Relaxed structures from a DFT study of Mg on Zn's site at the prismatic stacking fault on (11-20) in ZnO (P63mc)

They can include metastable forms and reference structures, such as a clean host or a free molecule. Learned potentials proposed many of the starting structures, and made any amorphous part.

A guest at one site (MgO120Zn119), relaxed in r2SCAN:
240
Lattice="10.4233 0 0 0 11.2085 0 -2.6058 0 24.4823" pbc="T T T"
Zn 0.002 0.934 0.693
O 3.235 0.935 0.692
Zn 5.213 0.934 0.693
O 8.446 0.935 0.693
O 0.629 4.671 0.694
Zn 2.607 4.671 0.693
O 5.841 4.671 0.694
Zn 7.819 4.671 0.694
Zn 0.002 6.539 0.693
O 3.235 6.539 0.693
Zn 5.213 6.539 0.693
O 8.446 6.539 0.694
O 0.629 10.275 0.694
Zn 2.607 10.275 0.693
O 5.841 10.275 0.693
Zn 7.819 10.275 0.693
O 0.629 1.868 2.311
Zn 2.607 1.869 2.309
O 5.841 1.868 2.311
Zn 7.819 1.869 2.311
Zn 0.002 3.736 2.311
O 3.235 3.737 2.31
Zn 5.213 3.736 2.311
O 8.446 3.737 2.311
O 0.629 7.472 2.312
Zn 2.607 7.473 2.311
O 5.841 7.472 2.311
Zn 7.819 7.473 2.311
Zn 0.002 9.34 2.311
O 3.235 9.341 2.31
Zn 5.213 9.34 2.31
O 8.446 9.341 2.311
Zn 0.002 0.932 3.929
O 3.235 0.935 3.926
Zn 5.213 0.932 3.927
O 8.447 0.935 3.929
O 0.629 4.668 3.929
Zn 2.607 4.672 3.927
O 5.841 4.669 3.929
Zn 7.819 4.672 3.929
Zn 0.002 6.537 3.929
O 3.235 6.54 3.929
Zn 5.213 6.537 3.928
O 8.446 6.54 3.929
O 0.629 10.273 3.93
Zn 2.608 10.275 3.928
O 5.841 10.273 3.929
Zn 7.819 10.276 3.929
O 0.629 1.864 5.548
Zn 2.607 1.871 5.543
O 5.842 1.864 5.545
Zn 7.82 1.871 5.547
Zn 0.002 3.732 5.547
O 3.235 3.739 5.546
Zn 5.214 3.732 5.546
O 8.447 3.74 5.548
O 0.629 7.468 5.548
Zn 2.608 7.475 5.546
O 5.841 7.468 5.548
Zn 7.82 7.475 5.547
Zn 0.002 9.336 5.547
O 3.235 9.342 5.546
Zn 5.214 9.336 5.546
O 8.447 9.343 5.548
Zn 0.002 0.923 7.162
O 3.237 0.939 7.157
Zn 5.213 0.922 7.157
O 8.449 0.941 7.164
O 0.63 4.662 7.165
Zn 2.607 4.679 7.158
O 5.843 4.661 7.164
Zn 7.819 4.68 7.161
Zn 0.001 6.527 7.161
O 3.236 6.545 7.164
Zn 5.213 6.526 7.16
O 8.448 6.546 7.165
O 0.631 10.265 7.166
Zn 2.607 10.283 7.159
O 5.843 10.265 7.164
Zn 7.82 10.285 7.16
O 0.639 1.857 8.779
Zn 2.62 1.872 8.786
O 5.854 1.858 8.772
Zn 7.83 1.877 8.791
Zn 0.012 3.725 8.792
O 3.247 3.744 8.774
Zn 5.223 3.725 8.791
O 8.459 3.745 8.777
O 0.64 7.462 8.778
Zn 2.616 7.478 8.792
O 5.853 7.46 8.777
Zn 7.83 7.481 8.792
Zn 0.011 9.332 8.795
O 3.249 9.346 8.775
Zn 5.226 9.328 8.789
O 8.457 9.35 8.779
Zn 0.026 0.971 10.386
O 3.263 0.998 10.381
Zn 5.231 0.961 10.366
O 8.478 0.996 10.388
O 0.664 4.609 10.386
Zn 2.635 4.637 10.373
O 5.876 4.607 10.386
Zn 7.847 4.635 10.379
Zn 0.028 6.57 10.379
O 3.271 6.596 10.387
Zn 5.242 6.568 10.378
O 8.481 6.597 10.386
O 0.667 10.215 10.387
Zn 2.64 10.24 10.369
O 5.872 10.212 10.386
Zn 7.845 10.243 10.379
O 0.681 0.994 12.248
O 5.855 0.998 12.248
O 3.266 4.598 12.248
O 8.483 4.61 12.249
O 0.664 6.597 12.25
O 5.874 6.596 12.249
O 8.476 10.219 12.25
Mg 2.646 0.952 12.252
Zn 7.828 0.969 12.255
Zn 0.03 4.636 12.258
Zn 5.239 4.634 12.257
Zn 2.634 6.562 12.258
Zn 7.846 6.57 12.257
O 3.259 10.24 12.255
Zn 5.234 10.237 12.255
Zn 0.024 10.251 12.258
Zn 0.007 1.873 13.833
Zn 7.83 3.727 13.843
Zn 0.01 7.484 13.841
Zn 5.224 7.48 13.843
Zn 2.618 9.328 13.839
Zn 7.826 9.332 13.843
O 3.246 1.862 13.86
Zn 5.218 1.884 13.856
O 8.454 1.858 13.854
O 0.64 3.744 13.859
Zn 2.62 3.725 13.858
O 5.854 3.749 13.86
O 3.247 7.463 13.855
O 8.456 7.464 13.856
O 0.64 9.351 13.855
O 5.849 9.35 13.856
O 0.63 0.944 15.467
Zn 2.61 0.934 15.475
O 5.845 0.942 15.474
Zn 7.821 0.924 15.474
Zn 0.001 4.681 15.473
O 3.238 4.67 15.476
Zn 5.214 4.684 15.477
O 8.448 4.664 15.47
O 0.629 6.548 15.469
Zn 2.605 6.533 15.475
O 5.843 6.549 15.471
Zn 7.819 6.529 15.474
Zn 0.003 10.287 15.473
O 3.234 10.27 15.468
Zn 5.21 10.287 15.474
O 8.449 10.267 15.469
Zn 0.003 1.873 17.085
O 3.236 1.868 17.092
Zn 5.214 1.873 17.09
O 8.448 1.866 17.086
O 0.63 3.742 17.087
Zn 2.608 3.736 17.091
O 5.842 3.741 17.088
Zn 7.82 3.734 17.088
Zn 0.002 7.478 17.087
O 3.235 7.474 17.087
Zn 5.213 7.479 17.088
O 8.447 7.471 17.087
O 0.629 9.346 17.086
Zn 2.607 9.342 17.086
O 5.841 9.346 17.086
Zn 7.819 9.339 17.087
O 0.629 0.937 18.704
Zn 2.607 0.934 18.708
O 5.842 0.937 18.707
Zn 7.82 0.934 18.705
O -1.977 4.671 18.705
Zn 0.002 4.673 18.705
O 3.235 4.672 18.708
Zn 5.214 4.674 18.707
O 0.629 6.542 18.704
Zn 2.607 6.54 18.706
O 5.841 6.542 18.705
Zn 7.819 6.539 18.705
O -1.977 10.274 18.705
Zn 0.001 10.278 18.705
O 3.235 10.275 18.705
Zn 5.214 10.278 18.705
O -1.977 1.869 20.323
Zn 0.002 1.87 20.322
O 3.235 1.87 20.324
Zn 5.213 1.87 20.324
O 0.629 3.738 20.322
Zn 2.608 3.738 20.324
O 5.841 3.738 20.323
Zn 7.819 3.737 20.323
O -1.977 7.473 20.323
Zn 0.002 7.475 20.323
O 3.235 7.474 20.323
Zn 5.213 7.475 20.323
O 0.629 9.343 20.322
Zn 2.607 9.342 20.323
O 5.841 9.342 20.323
Zn 7.819 9.341 20.323
O 0.629 0.936 21.94
Zn 2.607 0.935 21.941
O 5.841 0.935 21.941
Zn 7.819 0.935 21.94
O -1.977 4.671 21.941
Zn 0.002 4.672 21.94
O 3.235 4.672 21.941
Zn 5.213 4.672 21.941
O 0.629 6.54 21.94
Zn 2.607 6.54 21.94
O 5.841 6.54 21.941
Zn 7.819 6.539 21.94
O -1.977 10.275 21.94
Zn 0.002 10.276 21.94
O 3.235 10.276 21.941
Zn 5.213 10.276 21.941
O -1.977 1.869 23.558
Zn 0.001 1.869 23.557
O 3.235 1.869 23.558
Zn 5.213 1.869 23.558
O 0.629 3.737 23.558
Zn 2.607 3.737 23.558
O 5.841 3.737 23.558
Zn 7.819 3.737 23.558
O -1.977 7.473 23.558
Zn 0.002 7.474 23.558
O 3.235 7.473 23.558
Zn 5.213 7.474 23.558
O 0.629 9.341 23.557
Zn 2.607 9.341 23.558
O 5.841 9.341 23.558
Zn 7.819 9.341 23.558

A guest at one site (MgO120Zn119), relaxed in r2SCAN:
240
Lattice="10.4233 0 0 0 11.2085 0 -2.6058 0 24.4823" pbc="T T T"
Zn 0.002 0.935 0.694
O 3.235 0.936 0.693
Zn 5.213 0.935 0.693
O 8.446 0.935 0.694
O 0.629 4.671 0.693
Zn 2.607 4.671 0.693
O 5.841 4.671 0.693
Zn 7.819 4.671 0.694
Zn 0.002 6.539 0.693
O 3.235 6.539 0.693
Zn 5.213 6.539 0.693
O 8.446 6.539 0.694
O 0.629 10.275 0.693
Zn 2.607 10.276 0.693
O 5.841 10.275 0.693
Zn 7.819 10.276 0.693
O 0.629 1.868 2.312
Zn 2.608 1.87 2.311
O 5.841 1.868 2.311
Zn 7.819 1.87 2.311
Zn 0.002 3.737 2.311
O 3.235 3.738 2.311
Zn 5.213 3.737 2.311
O 8.447 3.738 2.312
O 0.629 7.473 2.311
Zn 2.608 7.474 2.311
O 5.841 7.473 2.311
Zn 7.819 7.474 2.311
Zn 0.002 9.341 2.311
O 3.235 9.342 2.311
Zn 5.213 9.341 2.311
O 8.446 9.342 2.311
Zn 0.002 0.934 3.929
O 3.235 0.937 3.93
Zn 5.214 0.934 3.929
O 8.447 0.937 3.929
O 0.629 4.67 3.929
Zn 2.608 4.673 3.929
O 5.841 4.67 3.929
Zn 7.819 4.673 3.929
Zn 0.002 6.538 3.929
O 3.235 6.541 3.928
Zn 5.214 6.538 3.928
O 8.447 6.541 3.929
O 0.629 10.274 3.929
Zn 2.608 10.277 3.928
O 5.841 10.274 3.929
Zn 7.819 10.277 3.929
O 0.63 1.865 5.548
Zn 2.608 1.873 5.548
O 5.841 1.866 5.548
Zn 7.82 1.872 5.547
Zn 0.003 3.733 5.547
O 3.235 3.741 5.548
Zn 5.214 3.734 5.547
O 8.447 3.74 5.548
O 0.63 7.47 5.548
Zn 2.608 7.477 5.546
O 5.841 7.47 5.547
Zn 7.82 7.477 5.547
Zn 0.002 9.338 5.547
O 3.235 9.345 5.547
Zn 5.214 9.338 5.546
O 8.447 9.345 5.548
Zn 0.002 0.925 7.162
O 3.237 0.945 7.166
Zn 5.213 0.925 7.161
O 8.449 0.943 7.165
O 0.631 4.663 7.165
Zn 2.607 4.681 7.162
O 5.843 4.663 7.164
Zn 7.82 4.681 7.161
Zn 0.002 6.528 7.16
O 3.237 6.547 7.163
Zn 5.213 6.528 7.16
O 8.449 6.547 7.164
O 0.631 10.268 7.164
Zn 2.607 10.288 7.159
O 5.843 10.268 7.163
Zn 7.819 10.286 7.16
O 0.642 1.859 8.779
Zn 2.619 1.878 8.796
O 5.853 1.859 8.778
Zn 7.83 1.878 8.793
Zn 0.014 3.728 8.794
O 3.247 3.747 8.778
Zn 5.224 3.727 8.791
O 8.46 3.746 8.777
O 0.641 7.464 8.777
Zn 2.617 7.484 8.788
O 5.855 7.464 8.775
Zn 7.831 7.482 8.792
Zn 0.012 9.332 8.792
Zn 5.224 9.331 8.79
O 3.248 9.351 8.774
O 8.459 9.35 8.776
Zn 0.032 0.967 10.38
O 3.27 0.991 10.388
Zn 5.241 0.965 10.378
O 8.484 0.994 10.386
O 0.666 4.611 10.388
Zn 2.641 4.64 10.381
O 5.877 4.613 10.383
Zn 7.847 4.638 10.378
Zn 0.031 6.57 10.378
O 3.272 6.607 10.383
Zn 5.242 6.575 10.376
O 8.483 6.599 10.386
O 0.665 10.214 10.386
Zn 2.636 10.239 10.376
O 5.878 10.213 10.384
Zn 7.849 10.242 10.377
O 5.877 0.99 12.248
O 3.263 4.608 12.249
Zn 5.232 4.641 12.249
O 8.479 4.61 12.25
O 0.665 6.598 12.249
O 5.876 6.6 12.248
O 3.272 10.206 12.248
O 8.482 10.214 12.249
O 0.666 0.993 12.251
Zn 2.639 0.953 12.263
Zn 7.847 0.966 12.256
Zn 0.026 4.636 12.259
Zn 2.637 6.572 12.251
Zn 7.847 6.572 12.256
Zn 0.029 10.241 12.257
Zn 5.244 10.236 12.254
Zn 0.006 1.885 13.84
Zn 5.219 1.868 13.841
Mg 2.624 3.722 13.841
Zn 7.815 3.727 13.84
Zn 0.013 7.481 13.843
Zn 5.223 7.48 13.843
Zn 2.617 9.325 13.843
Zn 7.83 9.33 13.842
O 3.242 1.864 13.855
O 8.455 1.862 13.856
O 0.658 3.746 13.853
O 5.837 3.745 13.856
O 3.246 7.458 13.859
O 8.459 7.462 13.857
O 0.641 9.349 13.858
O 5.853 9.348 13.857
O 0.631 0.944 15.466
Zn 2.609 0.919 15.469
O 5.842 0.941 15.47
Zn 7.818 0.924 15.473
Zn -0.003 4.676 15.464
O 3.232 4.657 15.461
Zn 5.208 4.685 15.48
O 8.444 4.66 15.466
O 0.631 6.543 15.469
Zn 2.609 6.524 15.48
O 5.842 6.547 15.471
Zn 7.819 6.527 15.473
Zn 0.001 10.287 15.473
O 3.237 10.264 15.469
Zn 5.214 10.283 15.473
O 8.448 10.267 15.469
Zn 0.004 1.873 17.085
O 3.233 1.866 17.083
Zn 5.212 1.872 17.087
O 8.448 1.865 17.085
O 0.629 3.741 17.082
Zn 2.61 3.739 17.087
O 5.841 3.74 17.088
Zn 7.82 3.733 17.086
Zn 0.002 7.475 17.085
O 3.236 7.47 17.088
Zn 5.214 7.477 17.089
O 8.447 7.469 17.086
O 0.629 9.344 17.085
Zn 2.607 9.337 17.088
O 5.842 9.344 17.087
Zn 7.821 9.337 17.087
O 0.629 0.936 18.704
Zn 2.607 0.935 18.703
O 5.841 0.937 18.704
Zn 7.819 0.933 18.704
O -1.977 4.669 18.704
Zn 0.002 4.672 18.702
O 3.235 4.67 18.706
Zn 5.214 4.672 18.707
O 0.629 6.54 18.704
Zn 2.607 6.538 18.707
O 5.841 6.54 18.706
Zn 7.82 6.537 18.705
O -1.977 10.274 18.704
Zn 0.002 10.277 18.704
O 3.235 10.275 18.704
Zn 5.213 10.277 18.705
O -1.977 1.868 20.322
Zn 0.002 1.869 20.322
O 3.235 1.868 20.321
Zn 5.213 1.869 20.323
O 0.628 3.738 20.321
Zn 2.607 3.736 20.323
O 5.841 3.737 20.323
Zn 7.82 3.736 20.322
O -1.977 7.473 20.322
Zn 0.002 7.474 20.322
O 3.235 7.473 20.323
Zn 5.214 7.474 20.323
O 0.629 9.342 20.322
Zn 2.607 9.342 20.322
O 5.841 9.342 20.322
Zn 7.819 9.341 20.322
O 0.629 0.935 21.94
Zn 2.607 0.935 21.94
O 5.84 0.935 21.94
Zn 7.819 0.935 21.94
O -1.977 4.671 21.94
Zn 0.002 4.671 21.939
O 3.235 4.671 21.94
Zn 5.213 4.671 21.941
O 0.629 6.539 21.94
Zn 2.607 6.539 21.941
O 5.841 6.539 21.941
Zn 7.819 6.539 21.94
O -1.977 10.275 21.94
Zn 0.002 10.276 21.94
O 3.235 10.275 21.94
Zn 5.213 10.276 21.941
O -1.977 1.869 23.558
Zn 0.002 1.869 23.558
O 3.235 1.869 23.558
Zn 5.213 1.869 23.558
O 0.629 3.737 23.557
Zn 2.607 3.737 23.558
O 5.841 3.737 23.558
Zn 7.819 3.737 23.558
O -1.977 7.473 23.558
Zn 0.002 7.474 23.558
O 3.235 7.473 23.558
Zn 5.213 7.474 23.558
O 0.629 9.342 23.558
Zn 2.607 9.341 23.558
O 5.841 9.342 23.558
Zn 7.819 9.341 23.558

A guest at one site (MgO120Zn119), relaxed in r2SCAN:
240
Lattice="10.4233 0 0 0 11.2085 0 -2.6058 0 24.4823" pbc="T T T"
Zn 0.001 0.934 0.693
O 3.234 0.935 0.693
Zn 5.213 0.934 0.694
O 8.446 0.935 0.694
O 0.628 4.671 0.693
Zn 2.607 4.671 0.693
O 5.84 4.671 0.694
Zn 7.819 4.671 0.694
Zn 0.001 6.539 0.693
O 3.234 6.539 0.693
Zn 5.213 6.539 0.693
O 8.446 6.539 0.693
O 0.628 10.275 0.693
Zn 2.607 10.275 0.693
O 5.84 10.275 0.693
Zn 7.819 10.275 0.693
O 0.628 1.868 2.311
Zn 2.607 1.869 2.311
O 5.84 1.868 2.311
Zn 7.819 1.869 2.311
Zn 0.001 3.736 2.311
O 3.234 3.737 2.311
Zn 5.213 3.736 2.311
O 8.446 3.737 2.311
O 0.629 7.472 2.311
Zn 2.607 7.474 2.311
O 5.84 7.472 2.311
Zn 7.819 7.473 2.311
Zn 0.001 9.34 2.311
O 3.234 9.342 2.311
Zn 5.213 9.34 2.311
O 8.446 9.342 2.311
Zn 0.001 0.933 3.929
O 3.234 0.936 3.929
Zn 5.213 0.933 3.928
O 8.446 0.936 3.929
O 0.629 4.669 3.929
Zn 2.607 4.672 3.928
O 5.84 4.669 3.929
Zn 7.819 4.672 3.929
Zn 0.001 6.537 3.929
O 3.234 6.54 3.929
Zn 5.213 6.537 3.928
O 8.446 6.54 3.929
O 0.629 10.273 3.929
Zn 2.607 10.276 3.929
O 5.84 10.273 3.929
Zn 7.819 10.276 3.929
O 0.629 1.865 5.548
Zn 2.608 1.872 5.546
O 5.841 1.865 5.547
Zn 7.819 1.872 5.547
Zn 0.002 3.733 5.547
O 3.235 3.74 5.547
Zn 5.214 3.733 5.546
O 8.447 3.74 5.548
O 0.629 7.469 5.548
Zn 2.608 7.477 5.546
O 5.841 7.469 5.547
Zn 7.819 7.476 5.547
Zn 0.002 9.337 5.547
O 3.235 9.344 5.548
Zn 5.213 9.337 5.547
O 8.447 9.344 5.548
Zn 0.001 0.924 7.161
O 3.236 0.942 7.164
Zn 5.213 0.924 7.16
O 8.448 0.942 7.164
O 0.631 4.663 7.164
Zn 2.607 4.682 7.16
O 5.842 4.663 7.164
Zn 7.819 4.681 7.16
Zn 0.001 6.528 7.161
O 3.236 6.547 7.164
Zn 5.213 6.528 7.16
O 8.448 6.547 7.164
O 0.631 10.267 7.165
Zn 2.607 10.286 7.161
O 5.842 10.267 7.164
Zn 7.819 10.285 7.161
O 0.641 1.859 8.777
Zn 2.617 1.878 8.79
O 5.853 1.859 8.776
Zn 7.83 1.878 8.791
Zn 0.012 3.727 8.792
O 3.247 3.746 8.776
Zn 5.223 3.727 8.791
O 8.459 3.746 8.776
O 0.641 7.463 8.777
Zn 2.617 7.483 8.791
O 5.853 7.464 8.776
Zn 7.829 7.482 8.792
Zn 0.012 9.332 8.792
Zn 5.223 9.331 8.791
O 3.247 9.351 8.777
O 8.459 9.35 8.777
Zn 0.029 0.968 10.379
O 3.272 0.994 10.383
Zn 5.243 0.966 10.376
O 8.482 0.994 10.385
O 0.665 4.61 10.385
Zn 2.636 4.639 10.376
O 5.877 4.611 10.384
Zn 7.848 4.637 10.377
Zn 0.03 6.571 10.378
O 3.271 6.6 10.384
Zn 5.242 6.572 10.377
O 8.483 6.598 10.385
O 0.665 10.215 10.386
Zn 2.636 10.241 10.38
O 5.877 10.213 10.386
Zn 7.848 10.241 10.378
O 0.664 0.996 12.249
Zn 2.637 0.976 12.25
O 5.877 0.993 12.247
O 3.272 4.612 12.246
O 8.482 4.61 12.248
O 0.664 6.598 12.249
O 5.878 6.599 12.247
O 8.484 10.215 12.248
Zn 7.848 0.967 12.256
Zn 0.03 4.636 12.256
Zn 5.242 4.639 12.254
Zn 2.635 6.572 12.255
Zn 7.849 6.572 12.256
Zn 0.032 10.242 12.257
O 3.268 10.216 12.251
Zn 5.239 10.241 12.256
Zn 0.007 1.873 13.849
Zn 5.217 1.882 13.833
Zn 2.619 3.725 13.835
Zn 7.829 3.727 13.842
Zn 0.012 7.483 13.842
Zn 5.224 7.48 13.841
Zn 2.62 9.327 13.847
Zn 7.829 9.331 13.841
O 3.241 1.855 13.858
O 8.454 1.857 13.859
O 0.64 3.743 13.856
O 5.852 3.747 13.856
O 3.247 7.46 13.857
O 8.459 7.463 13.857
O 5.853 9.348 13.855
O 0.641 9.351 13.859
O 0.648 0.942 15.469
Mg 2.617 0.926 15.471
O 5.824 0.942 15.469
Zn 7.802 0.923 15.473
Zn 0.003 4.68 15.473
O 3.235 4.657 15.469
Zn 5.211 4.68 15.473
O 8.449 4.662 15.469
O 0.631 6.546 15.469
Zn 2.607 6.523 15.473
O 5.842 6.545 15.469
Zn 7.819 6.527 15.473
Zn -0.004 10.293 15.473
O 3.232 10.273 15.469
Zn 5.207 10.275 15.473
O 8.443 10.27 15.469
Zn -0.003 1.868 17.079
O 3.23 1.862 17.081
Zn 5.208 1.876 17.095
O 8.442 1.863 17.083
O 0.628 3.737 17.086
Zn 2.609 3.73 17.094
O 5.841 3.741 17.087
Zn 7.819 3.733 17.086
Zn 0.002 7.477 17.086
O 3.235 7.465 17.085
Zn 5.214 7.474 17.087
O 8.446 7.469 17.085
O 0.628 9.345 17.083
Zn 2.61 9.332 17.081
O 5.841 9.342 17.087
Zn 7.819 9.337 17.087
O 0.628 0.937 18.702
Zn 2.609 0.939 18.706
O 5.84 0.935 18.707
Zn 7.819 0.932 18.705
O -1.977 4.668 18.704
Zn 0.001 4.671 18.703
O 3.235 4.67 18.707
Zn 5.214 4.673 18.707
O 0.628 6.54 18.704
Zn 2.606 6.538 18.706
O 5.841 6.54 18.706
Zn 7.82 6.537 18.705
O -1.976 10.273 18.704
Zn 0.003 10.276 18.704
O 3.232 10.274 18.701
Zn 5.211 10.276 18.705
O -1.978 1.868 20.322
Zn 0.001 1.869 20.32
O 3.235 1.869 20.325
Zn 5.213 1.869 20.325
O 0.628 3.737 20.322
Zn 2.607 3.737 20.325
O 5.84 3.737 20.323
Zn 7.819 3.736 20.323
O -1.977 7.472 20.322
Zn 0.001 7.473 20.322
O 3.234 7.473 20.322
Zn 5.213 7.474 20.323
O 0.628 9.341 20.322
Zn 2.607 9.342 20.32
O 5.84 9.342 20.322
Zn 7.819 9.341 20.322
O 0.628 0.935 21.939
Zn 2.606 0.934 21.941
O 5.841 0.934 21.941
Zn 7.819 0.934 21.94
O -1.977 4.671 21.94
Zn 0.001 4.671 21.94
O 3.234 4.671 21.941
Zn 5.213 4.671 21.941
O 0.628 6.539 21.94
Zn 2.607 6.54 21.94
O 5.84 6.539 21.94
Zn 7.819 6.539 21.94
O -1.978 10.274 21.94
Zn 0.001 10.275 21.939
O 3.234 10.275 21.939
Zn 5.213 10.275 21.94
O -1.977 1.868 23.558
Zn 0.001 1.869 23.557
O 3.234 1.869 23.558
Zn 5.213 1.869 23.559
O 0.628 3.737 23.558
Zn 2.607 3.737 23.558
O 5.84 3.737 23.558
Zn 7.819 3.736 23.558
O -1.977 7.473 23.558
Zn 0.001 7.473 23.558
O 3.234 7.473 23.558
Zn 5.213 7.473 23.558
O 0.628 9.341 23.557
Zn 2.607 9.341 23.557
O 5.84 9.341 23.558
Zn 7.819 9.341 23.558

A guest at one site (MgO120Zn119), relaxed in r2SCAN:
240
Lattice="10.4233 0 0 0 11.2085 0 -2.6058 0 24.4823" pbc="T T T"
Zn 0.001 0.934 0.695
O 3.234 0.934 0.694
Zn 5.213 0.933 0.694
O 8.446 0.933 0.694
O 0.629 4.67 0.691
Zn 2.608 4.67 0.691
O 5.84 4.669 0.694
Zn 7.819 4.669 0.696
Zn 0.001 6.538 0.691
O 3.235 6.538 0.693
Zn 5.214 6.537 0.693
O 8.446 6.538 0.694
O 0.629 10.274 0.694
Zn 2.607 10.275 0.693
O 5.84 10.274 0.694
Zn 7.819 10.274 0.694
O 0.627 1.868 2.314
Zn 2.605 1.868 2.311
O 5.841 1.867 2.312
Zn 7.821 1.868 2.312
Zn 0.004 3.741 2.31
O 3.234 3.735 2.309
Zn 5.213 3.734 2.311
O 8.446 3.737 2.314
O 0.629 7.472 2.309
Zn 2.608 7.473 2.309
O 5.84 7.47 2.312
Zn 7.819 7.471 2.313
Zn 0 9.339 2.31
O 3.235 9.34 2.31
Zn 5.214 9.339 2.311
O 8.445 9.34 2.312
Zn 0.004 0.926 3.934
O 3.234 0.933 3.928
Zn 5.213 0.931 3.929
O 8.446 0.935 3.932
O 0.624 4.664 3.934
Zn 2.602 4.675 3.921
O 5.836 4.666 3.932
Zn 7.814 4.666 3.936
Zn 0.004 6.533 3.923
O 3.234 6.54 3.928
Zn 5.213 6.536 3.929
O 8.446 6.536 3.929
O 0.629 10.268 3.93
Zn 2.608 10.272 3.928
O 5.84 10.272 3.93
Zn 7.819 10.276 3.93
O 0.625 1.869 5.548
Zn 2.602 1.861 5.547
O 5.836 1.866 5.548
Zn 7.814 1.878 5.547
Mg 0.01 3.731 5.547
O 3.218 3.738 5.548
Zn 5.198 3.731 5.547
O 8.464 3.738 5.548
O 0.627 7.463 5.548
Zn 2.606 7.474 5.547
O 5.842 7.467 5.548
Zn 7.821 7.474 5.547
Zn 0.002 9.331 5.547
O 3.235 9.341 5.548
Zn 5.214 9.335 5.547
O 8.447 9.342 5.548
Zn 0.003 0.917 7.156
O 3.236 0.939 7.166
Zn 5.213 0.922 7.161
O 8.448 0.942 7.163
O 0.626 4.658 7.16
Zn 2.602 4.684 7.169
O 5.838 4.659 7.162
Zn 7.814 4.676 7.154
Zn 0.003 6.524 7.168
O 3.237 6.547 7.166
Zn 5.213 6.527 7.161
O 8.448 6.542 7.165
O 0.631 10.262 7.164
Zn 2.608 10.281 7.161
O 5.842 10.265 7.164
Zn 7.819 10.285 7.16
O 0.639 1.859 8.774
Zn 2.616 1.876 8.792
O 5.854 1.858 8.777
Zn 7.831 1.877 8.791
Zn 0.014 3.732 8.793
O 3.247 3.744 8.779
Zn 5.224 3.725 8.792
O 8.458 3.746 8.775
O 0.642 7.463 8.78
Zn 2.619 7.482 8.794
O 5.853 7.462 8.777
Zn 7.83 7.48 8.791
Zn 0.011 9.33 8.793
O 3.248 9.349 8.778
Zn 5.225 9.33 8.792
O 8.458 9.348 8.776
Zn 0.03 0.968 10.376
O 3.271 0.994 10.385
Zn 5.242 0.967 10.378
O 8.483 0.993 10.385
O 0.666 4.609 10.388
Zn 2.637 4.636 10.38
O 5.877 4.61 10.385
Zn 7.848 4.636 10.377
Zn 0.03 6.571 10.38
O 3.271 6.597 10.387
Zn 5.242 6.57 10.378
O 8.483 6.598 10.386
O 0.665 10.215 10.385
Zn 2.636 10.241 10.378
O 5.877 10.214 10.386
Zn 7.848 10.241 10.378
O 0.665 0.995 12.247
O 5.877 0.994 12.248
O 8.482 4.609 12.248
O 5.877 6.598 12.249
O 3.271 10.214 12.249
O 8.483 10.214 12.248
Zn 2.636 0.967 12.256
Zn 7.848 0.967 12.256
Zn 0.03 4.636 12.258
O 3.272 4.61 12.25
Zn 5.243 4.636 12.256
O 0.666 6.597 12.25
Zn 2.636 6.571 12.257
Zn 7.848 6.57 12.256
Zn 0.03 10.242 12.256
Zn 5.242 10.241 12.256
Zn 0.012 1.877 13.842
Zn 5.224 1.877 13.842
Zn 2.618 3.726 13.843
Zn 7.83 3.726 13.842
Zn 0.012 7.482 13.843
Zn 5.224 7.481 13.842
Zn 2.618 9.331 13.842
Zn 7.83 9.33 13.842
O 3.247 1.858 13.857
O 8.459 1.858 13.857
O 0.642 3.745 13.858
O 5.853 3.745 13.857
O 3.247 7.463 13.858
O 8.459 7.462 13.857
O 0.641 9.35 13.857
O 5.853 9.349 13.857
O 0.631 0.942 15.469
Zn 2.607 0.923 15.473
O 5.843 0.942 15.469
Zn 7.819 0.923 15.473
Zn 0.001 4.681 15.474
O 3.237 4.662 15.47
Zn 5.213 4.68 15.473
O 8.448 4.662 15.469
O 0.631 6.546 15.47
Zn 2.607 6.527 15.474
O 5.843 6.546 15.469
Zn 7.819 6.527 15.473
Zn 0.001 10.285 15.473
O 3.237 10.266 15.469
Zn 5.213 10.285 15.473
O 8.448 10.266 15.469
Zn 0.002 1.871 17.087
O 3.235 1.864 17.086
Zn 5.214 1.871 17.087
O 8.447 1.864 17.086
O 0.629 3.739 17.086
Zn 2.608 3.732 17.087
O 5.841 3.739 17.086
Zn 7.82 3.732 17.087
Zn 0.002 7.476 17.087
O 3.235 7.469 17.086
Zn 5.214 7.475 17.087
O 8.447 7.468 17.086
O 0.629 9.343 17.086
Zn 2.608 9.336 17.087
O 5.841 9.343 17.086
Zn 7.82 9.336 17.087
O 0.629 0.935 18.705
Zn 2.607 0.932 18.705
O 5.841 0.935 18.705
Zn 7.819 0.932 18.705
O -1.977 4.668 18.704
Zn 0.002 4.671 18.705
O 3.235 4.668 18.705
Zn 5.213 4.671 18.705
O 0.629 6.539 18.705
Zn 2.607 6.536 18.705
O 5.84 6.539 18.705
Zn 7.819 6.536 18.705
O -1.977 10.272 18.704
Zn 0.002 10.276 18.705
O 3.235 10.272 18.705
Zn 5.213 10.275 18.705
O -1.977 1.867 20.323
Zn 0.001 1.868 20.323
O 3.235 1.867 20.323
Zn 5.213 1.868 20.323
O 0.629 3.736 20.322
Zn 2.607 3.735 20.323
O 5.84 3.736 20.323
Zn 7.819 3.735 20.322
O -1.977 7.471 20.322
Zn 0.001 7.473 20.322
O 3.235 7.471 20.323
Zn 5.213 7.472 20.323
O 0.629 9.341 20.322
Zn 2.607 9.339 20.323
O 5.84 9.341 20.323
Zn 7.819 9.339 20.323
O 0.629 0.934 21.94
Zn 2.607 0.933 21.941
O 5.84 0.934 21.941
Zn 7.819 0.933 21.941
O -1.977 4.67 21.94
Zn 0.001 4.67 21.94
O 3.235 4.669 21.941
Zn 5.213 4.67 21.941
O 0.629 6.538 21.94
Zn 2.607 6.537 21.94
O 5.84 6.538 21.94
Zn 7.819 6.538 21.94
O -1.977 10.274 21.94
Zn 0.001 10.274 21.94
O 3.235 10.274 21.94
Zn 5.213 10.274 21.941
O -1.977 1.867 23.559
Zn 0.001 1.868 23.558
O 3.234 1.867 23.559
Zn 5.213 1.868 23.559
O 0.629 3.735 23.557
Zn 2.608 3.735 23.558
O 5.84 3.736 23.559
Zn 7.818 3.735 23.557
O -1.977 7.472 23.557
Zn 0.002 7.472 23.557
O 3.234 7.472 23.558
Zn 5.213 7.472 23.558
O 0.629 9.34 23.558
Zn 2.607 9.34 23.558
O 5.84 9.34 23.558
Zn 7.819 9.341 23.558
